Relaxed structures from a DFT study of a free-standing 0.83 nm thick (111) film of Cu (Fm-3m); 4 atomic layers

They can include metastable forms, forms that only their symmetry keeps from distorting, and reference structures, such as a clean host or a free molecule. Many lattices were held, and may come from another functional.

A film (4 Cu atoms), relaxed in PBEsol:
4
Lattice="2.5284 0 0 1.2642 2.1896 0 0 0 21.2" pbc="T T F"
Cu 0 0 7.555
Cu 2.528 1.46 9.583
Cu 1.264 0.73 11.617
Cu 0 0 13.645

A film (4 Cu atoms), relaxed in r2SCAN:
4
Lattice="2.5284 0 0 1.2642 2.1896 0 0 0 21.2" pbc="T T F"
Cu 0 0 7.536
Cu 2.528 1.46 9.575
Cu 1.264 0.73 11.625
Cu 0 0 13.664
